Relaxed structures from a DFT study of HCN adsorbed on Ir(111)

They can include metastable forms and reference structures, such as a clean host or a free molecule. Learned potentials proposed many of the starting structures, and made any amorphous part.

A slab (CHIr96N), relaxed in rev-vdW-DF2 with the first 64 atoms held:
99
Lattice="10.9144 0 0 -5.4572 9.4522 0 0 0 27.5" pbc="T T F"
Ir 1.364 0.788 6
Ir 4.093 0.788 6
Ir 6.822 0.788 6
Ir 9.55 0.788 6
Ir 0 3.151 6
Ir 2.729 3.151 6
Ir 5.457 3.151 6
Ir 8.186 3.151 6
Ir -1.364 5.514 6
Ir 1.364 5.514 6
Ir 4.093 5.514 6
Ir 6.822 5.514 6
Ir -2.729 7.877 6
Ir 0 7.877 6
Ir 2.729 7.877 6
Ir 5.457 7.877 6
Ir 0 0 8.228
Ir 2.729 0 8.228
Ir 5.457 0 8.228
Ir 8.186 0 8.228
Ir -1.364 2.363 8.228
Ir 1.364 2.363 8.228
Ir 4.093 2.363 8.228
Ir 6.822 2.363 8.228
Ir -2.729 4.726 8.228
Ir 0 4.726 8.228
Ir 2.729 4.726 8.228
Ir 5.457 4.726 8.228
Ir -4.093 7.089 8.228
Ir -1.364 7.089 8.228
Ir 1.364 7.089 8.228
Ir 4.093 7.089 8.228
Ir 0 1.575 10.456
Ir 2.729 1.575 10.456
Ir 5.457 1.575 10.456
Ir 8.186 1.575 10.456
Ir -1.364 3.938 10.456
Ir 1.364 3.938 10.456
Ir 4.093 3.938 10.456
Ir 6.822 3.938 10.456
Ir -2.729 6.301 10.456
Ir 0 6.301 10.456
Ir 2.729 6.301 10.456
Ir 5.457 6.301 10.456
Ir -4.093 8.665 10.456
Ir -1.364 8.665 10.456
Ir 1.364 8.665 10.456
Ir 4.093 8.665 10.456
Ir 1.364 0.788 12.684
Ir 4.093 0.788 12.684
Ir 6.822 0.788 12.684
Ir 9.55 0.788 12.684
Ir 0 3.151 12.684
Ir 2.729 3.151 12.684
Ir 5.457 3.151 12.684
Ir 8.186 3.151 12.684
Ir -1.364 5.514 12.684
Ir 1.364 5.514 12.684
Ir 4.093 5.514 12.684
Ir 6.822 5.514 12.684
Ir -2.729 7.877 12.684
Ir 0 7.877 12.684
Ir 2.729 7.877 12.684
Ir 5.457 7.877 12.684
Ir 0.007 -0.001 14.898
Ir 2.733 0.021 14.925
Ir 5.457 0.008 14.903
Ir 1.375 2.358 14.904
Ir 4.097 2.362 14.895
Ir 6.816 2.36 14.893
Ir 9.546 2.357 14.905
Ir 0.001 4.717 14.895
Ir 2.735 4.714 14.906
Ir 5.448 4.708 14.919
Ir 8.174 4.717 14.893
Ir -1.37 7.096 14.893
Ir 1.361 7.088 14.902
Ir 4.094 7.082 14.894
Ir 6.818 7.089 14.9
Ir 2.728 9.45 14.894
Ir -0.001 1.562 17.081
Ir 8.197 1.562 17.084
Ir -1.371 3.934 17.08
Ir 6.845 3.931 17.079
Ir 1.311 3.959 17.064
Ir -2.73 6.286 17.078
Ir -0.004 6.291 17.075
Ir 2.731 6.314 17.079
Ir 5.461 6.291 17.081
Ir -1.354 8.603 17.069
Ir 1.39 8.638 17.086
Ir -4.091 8.658 17.081
Ir 4.108 8.655 17.079
Ir 5.522 1.53 17.167
Ir 2.727 1.561 17.216
Ir 4.091 3.979 17.175
C 4.288 1.706 18.764
N 3.58 2.843 18.754
H 4.311 1.072 19.661

A slab (CHIr96N), relaxed in rev-vdW-DF2 with the first 64 atoms held:
99
Lattice="10.9144 0 0 -5.4572 9.4522 0 0 0 27.5" pbc="T T F"
Ir 1.364 0.788 6
Ir 4.093 0.788 6
Ir 6.822 0.788 6
Ir 9.55 0.788 6
Ir 0 3.151 6
Ir 2.729 3.151 6
Ir 5.457 3.151 6
Ir 8.186 3.151 6
Ir -1.364 5.514 6
Ir 1.364 5.514 6
Ir 4.093 5.514 6
Ir 6.822 5.514 6
Ir -2.729 7.877 6
Ir 0 7.877 6
Ir 2.729 7.877 6
Ir 5.457 7.877 6
Ir 0 0 8.228
Ir 2.729 0 8.228
Ir 5.457 0 8.228
Ir 8.186 0 8.228
Ir -1.364 2.363 8.228
Ir 1.364 2.363 8.228
Ir 4.093 2.363 8.228
Ir 6.822 2.363 8.228
Ir -2.729 4.726 8.228
Ir 0 4.726 8.228
Ir 2.729 4.726 8.228
Ir 5.457 4.726 8.228
Ir -4.093 7.089 8.228
Ir -1.364 7.089 8.228
Ir 1.364 7.089 8.228
Ir 4.093 7.089 8.228
Ir 0 1.575 10.456
Ir 2.729 1.575 10.456
Ir 5.457 1.575 10.456
Ir 8.186 1.575 10.456
Ir -1.364 3.938 10.456
Ir 1.364 3.938 10.456
Ir 4.093 3.938 10.456
Ir 6.822 3.938 10.456
Ir -2.729 6.301 10.456
Ir 0 6.301 10.456
Ir 2.729 6.301 10.456
Ir 5.457 6.301 10.456
Ir -4.093 8.665 10.456
Ir -1.364 8.665 10.456
Ir 1.364 8.665 10.456
Ir 4.093 8.665 10.456
Ir 1.364 0.788 12.684
Ir 4.093 0.788 12.684
Ir 6.822 0.788 12.684
Ir 9.55 0.788 12.684
Ir 0 3.151 12.684
Ir 2.729 3.151 12.684
Ir 5.457 3.151 12.684
Ir 8.186 3.151 12.684
Ir -1.364 5.514 12.684
Ir 1.364 5.514 12.684
Ir 4.093 5.514 12.684
Ir 6.822 5.514 12.684
Ir -2.729 7.877 12.684
Ir 0 7.877 12.684
Ir 2.729 7.877 12.684
Ir 5.457 7.877 12.684
Ir 0 0 14.898
Ir 5.468 0.003 14.9
Ir 8.189 0.01 14.909
Ir 9.529 2.35 14.919
Ir 1.363 2.363 14.9
Ir 4.101 2.364 14.897
Ir 6.831 2.363 14.918
Ir -0.005 4.72 14.896
Ir 2.735 4.728 14.898
Ir 5.462 4.721 14.906
Ir 8.176 4.705 14.911
Ir -4.09 7.082 14.897
Ir -1.365 7.082 14.9
Ir 1.372 7.092 14.893
Ir 4.097 7.087 14.904
Ir -2.727 9.45 14.895
Ir 0.035 1.566 17.086
Ir 2.734 1.567 17.08
Ir 5.429 1.551 17.063
Ir 1.382 3.936 17.079
Ir 4.089 3.937 17.078
Ir -1.315 3.955 17.064
Ir -2.712 6.309 17.082
Ir 0.019 6.3 17.081
Ir 2.736 6.3 17.081
Ir 5.469 6.305 17.081
Ir 1.366 8.649 17.074
Ir -4.077 8.657 17.081
Ir -1.356 8.652 17.083
Ir 4.11 8.656 17.08
Ir 8.231 1.553 17.225
Ir 6.823 3.964 17.198
N 7.769 2.137 19.074
C 7.12 3.222 19.082
H 6.745 3.709 19.995

A slab (CHIr96N), relaxed in rev-vdW-DF2 with the first 64 atoms held:
99
Lattice="10.9144 0 0 -5.4572 9.4522 0 0 0 27.5" pbc="T T F"
Ir 1.364 0.788 6
Ir 4.093 0.788 6
Ir 6.822 0.788 6
Ir 9.55 0.788 6
Ir 0 3.151 6
Ir 2.729 3.151 6
Ir 5.457 3.151 6
Ir 8.186 3.151 6
Ir -1.364 5.514 6
Ir 1.364 5.514 6
Ir 4.093 5.514 6
Ir 6.822 5.514 6
Ir -2.729 7.877 6
Ir 0 7.877 6
Ir 2.729 7.877 6
Ir 5.457 7.877 6
Ir 0 0 8.228
Ir 2.729 0 8.228
Ir 5.457 0 8.228
Ir 8.186 0 8.228
Ir -1.364 2.363 8.228
Ir 1.364 2.363 8.228
Ir 4.093 2.363 8.228
Ir 6.822 2.363 8.228
Ir -2.729 4.726 8.228
Ir 0 4.726 8.228
Ir 2.729 4.726 8.228
Ir 5.457 4.726 8.228
Ir -4.093 7.089 8.228
Ir -1.364 7.089 8.228
Ir 1.364 7.089 8.228
Ir 4.093 7.089 8.228
Ir 0 1.575 10.456
Ir 2.729 1.575 10.456
Ir 5.457 1.575 10.456
Ir 8.186 1.575 10.456
Ir -1.364 3.938 10.456
Ir 1.364 3.938 10.456
Ir 4.093 3.938 10.456
Ir 6.822 3.938 10.456
Ir -2.729 6.301 10.456
Ir 0 6.301 10.456
Ir 2.729 6.301 10.456
Ir 5.457 6.301 10.456
Ir -4.093 8.665 10.456
Ir -1.364 8.665 10.456
Ir 1.364 8.665 10.456
Ir 4.093 8.665 10.456
Ir 1.364 0.788 12.684
Ir 4.093 0.788 12.684
Ir 6.822 0.788 12.684
Ir 9.55 0.788 12.684
Ir 0 3.151 12.684
Ir 2.729 3.151 12.684
Ir 5.457 3.151 12.684
Ir 8.186 3.151 12.684
Ir -1.364 5.514 12.684
Ir 1.364 5.514 12.684
Ir 4.093 5.514 12.684
Ir 6.822 5.514 12.684
Ir -2.729 7.877 12.684
Ir 0 7.877 12.684
Ir 2.729 7.877 12.684
Ir 5.457 7.877 12.684
Ir 0.002 0.002 14.9
Ir 8.193 0.002 14.898
Ir -1.359 2.376 14.924
Ir 1.363 2.364 14.899
Ir 4.097 2.36 14.899
Ir 6.832 2.363 14.898
Ir -2.714 4.717 14.923
Ir -0.008 4.715 14.925
Ir 2.728 4.723 14.9
Ir 5.464 4.724 14.901
Ir -4.088 7.084 14.901
Ir -1.359 7.08 14.898
Ir 1.366 7.082 14.898
Ir 4.096 7.087 14.897
Ir -2.724 9.451 14.899
Ir 0.004 9.45 14.899
Ir 0.028 1.544 17.077
Ir 8.181 1.549 17.075
Ir 2.741 1.568 17.084
Ir 5.468 1.566 17.082
Ir 1.405 3.929 17.077
Ir 4.106 3.931 17.081
Ir 6.806 3.928 17.077
Ir -2.728 6.321 17.077
Ir 0.02 6.318 17.075
Ir 2.742 6.295 17.081
Ir 5.465 6.297 17.082
Ir -4.08 8.657 17.081
Ir -1.351 8.66 17.082
Ir 1.377 8.657 17.084
Ir 4.105 8.656 17.081
Ir -1.353 3.932 17.234
N -1.351 3.93 19.18
C -1.35 3.928 20.339
H -1.351 3.928 21.411

A slab (CHIr96N), relaxed in rev-vdW-DF2 with the first 64 atoms held:
99
Lattice="10.9144 0 0 -5.4572 9.4522 0 0 0 27.5" pbc="T T F"
Ir 1.364 0.788 6
Ir 4.093 0.788 6
Ir 6.822 0.788 6
Ir 9.55 0.788 6
Ir 0 3.151 6
Ir 2.729 3.151 6
Ir 5.457 3.151 6
Ir 8.186 3.151 6
Ir -1.364 5.514 6
Ir 1.364 5.514 6
Ir 4.093 5.514 6
Ir 6.822 5.514 6
Ir -2.729 7.877 6
Ir 0 7.877 6
Ir 2.729 7.877 6
Ir 5.457 7.877 6
Ir 0 0 8.228
Ir 2.729 0 8.228
Ir 5.457 0 8.228
Ir 8.186 0 8.228
Ir -1.364 2.363 8.228
Ir 1.364 2.363 8.228
Ir 4.093 2.363 8.228
Ir 6.822 2.363 8.228
Ir -2.729 4.726 8.228
Ir 0 4.726 8.228
Ir 2.729 4.726 8.228
Ir 5.457 4.726 8.228
Ir -4.093 7.089 8.228
Ir -1.364 7.089 8.228
Ir 1.364 7.089 8.228
Ir 4.093 7.089 8.228
Ir 0 1.575 10.456
Ir 2.729 1.575 10.456
Ir 5.457 1.575 10.456
Ir 8.186 1.575 10.456
Ir -1.364 3.938 10.456
Ir 1.364 3.938 10.456
Ir 4.093 3.938 10.456
Ir 6.822 3.938 10.456
Ir -2.729 6.301 10.456
Ir 0 6.301 10.456
Ir 2.729 6.301 10.456
Ir 5.457 6.301 10.456
Ir -4.093 8.665 10.456
Ir -1.364 8.665 10.456
Ir 1.364 8.665 10.456
Ir 4.093 8.665 10.456
Ir 1.364 0.788 12.684
Ir 4.093 0.788 12.684
Ir 6.822 0.788 12.684
Ir 9.55 0.788 12.684
Ir 0 3.151 12.684
Ir 2.729 3.151 12.684
Ir 5.457 3.151 12.684
Ir 8.186 3.151 12.684
Ir -1.364 5.514 12.684
Ir 1.364 5.514 12.684
Ir 4.093 5.514 12.684
Ir 6.822 5.514 12.684
Ir -2.729 7.877 12.684
Ir 0 7.877 12.684
Ir 2.729 7.877 12.684
Ir 5.457 7.877 12.684
Ir 6.812 2.345 14.919
Ir 1.366 2.354 14.895
Ir 4.1 2.351 14.906
Ir 9.539 2.354 14.893
Ir -0.005 4.733 14.893
Ir 2.726 4.725 14.902
Ir 5.458 4.719 14.894
Ir 8.182 4.726 14.9
Ir -4.086 7.089 14.898
Ir -1.359 7.111 14.925
Ir 1.365 7.097 14.903
Ir 4.093 7.087 14.894
Ir -2.718 9.447 14.903
Ir 2.723 9.449 14.893
Ir 5.454 9.446 14.905
Ir 0.004 9.451 14.895
Ir -0.007 1.571 17.08
Ir 2.675 1.595 17.063
Ir 8.21 1.568 17.079
Ir -1.365 3.923 17.078
Ir 1.361 3.928 17.075
Ir 6.826 3.928 17.081
Ir 4.096 3.951 17.079
Ir 0.011 6.24 17.069
Ir -2.727 6.295 17.081
Ir 2.755 6.275 17.086
Ir 5.473 6.291 17.079
Ir -4.094 8.651 17.081
Ir 4.104 8.652 17.084
Ir 5.456 1.616 17.175
Ir -1.365 8.65 17.215
Ir 1.429 8.619 17.166
N 4.944 0.481 18.755
C 0.195 8.798 18.765
H 0.218 8.164 19.663
